Relaxed surfaces of InCs4I5 (R-3m)

Miller indices refer to the conventional cell with roughly a = 6.3 Å, c = 38.5 Å. A slab's termination, or an adsorbate's site, needn't be the most stable one. Unless it was free, the lattice is the bulk crystal's, which may come from another functional.

A (11-20) slab (12 Cs, 15 I and 3 In atoms), relaxed in r2SCAN+rVV10 with the first 10 atoms held:
30
Lattice="10.9418 0 0 3.6473 12.892 0 0 0 22.6972" pbc="T T F"
In 5.471 0 11.349
I 9.118 1.214 11.349
Cs 1.824 2.514 11.349
I 5.471 3.742 11.349
Cs 9.118 5.124 11.349
I 1.824 6.446 11.349
Cs 5.471 7.768 11.349
I 9.118 9.15 11.349
Cs 12.765 10.378 11.349
I 5.471 11.679 11.349
Cs 7.306 2.525 8.129
I 7.295 6.446 8.134
Cs 7.283 10.367 8.129
I 10.945 3.721 8.17
Cs 3.643 5.136 8.201
Cs 10.946 7.756 8.201
I 3.644 9.171 8.17
I 3.617 1.219 8.275
I 10.972 11.673 8.275
In 0 0 8.654
In 0 0 14.043
I 3.617 1.219 14.423
I 10.972 11.673 14.423
I 10.945 3.721 14.527
Cs 3.643 5.136 14.496
Cs 10.946 7.756 14.496
I 3.644 9.171 14.527
Cs 7.306 2.525 14.568
I 7.295 6.446 14.563
Cs 7.283 10.367 14.568

A (11-20) slab with CO added as an adsorbate (1 C, 12 Cs, 15 I, 3 In and 1 O atoms), relaxed in r2SCAN+rVV10 with the first 20 atoms held:
32
Lattice="10.9418 0 0 3.6473 12.892 0 0 0 22.6972" pbc="T T F"
Cs 7.306 2.525 6.879
I 10.945 3.721 6.92
I 7.295 6.446 6.884
I 3.644 9.171 6.92
Cs 7.283 10.367 6.879
I 3.617 1.219 7.025
Cs 3.643 5.136 6.951
Cs 10.946 7.756 6.951
I 10.972 11.673 7.025
In 0 0 7.404
In 5.471 0 10.099
I 9.118 1.214 10.099
Cs 1.824 2.514 10.099
I 5.471 3.742 10.099
Cs 9.118 5.124 10.099
I 1.824 6.446 10.099
Cs 5.471 7.768 10.099
I 9.118 9.15 10.099
Cs 12.765 10.378 10.099
I 5.471 11.679 10.099
In 0.319 0.403 12.966
I 10.724 11.642 13.117
Cs 3.648 5.154 13.246
Cs 10.885 7.797 13.238
I 3.457 1.236 13.302
Cs 7.271 2.453 13.282
I 10.921 3.675 13.315
I 7.297 6.379 13.324
I 3.551 8.981 13.309
Cs 7.119 10.311 13.33
C 4.752 11.357 15.731
O 3.942 11.471 16.507

A (11-20) slab (12 Cs, 15 I and 3 In atoms), relaxed in r2SCAN+rVV10 with the first 20 atoms held:
30
Lattice="10.9418 0 0 3.6473 12.892 0 0 0 22.6972" pbc="T T F"
Cs 7.306 2.525 6.879
I 10.945 3.721 6.92
I 7.295 6.446 6.884
I 3.644 9.171 6.92
Cs 7.283 10.367 6.879
I 3.617 1.219 7.025
Cs 3.643 5.136 6.951
Cs 10.946 7.756 6.951
I 10.972 11.673 7.025
In 0 0 7.404
In 5.471 0 10.099
I 9.118 1.214 10.099
Cs 1.824 2.514 10.099
I 5.471 3.742 10.099
Cs 9.118 5.124 10.099
I 1.824 6.446 10.099
Cs 5.471 7.768 10.099
I 9.118 9.15 10.099
Cs 12.765 10.378 10.099
I 5.471 11.679 10.099
In 0.319 0.403 12.966
I 10.724 11.642 13.117
Cs 3.648 5.154 13.246
Cs 10.885 7.797 13.238
I 3.457 1.236 13.302
Cs 7.271 2.453 13.282
I 10.921 3.675 13.315
I 7.297 6.379 13.324
I 3.551 8.981 13.309
Cs 7.119 10.311 13.33
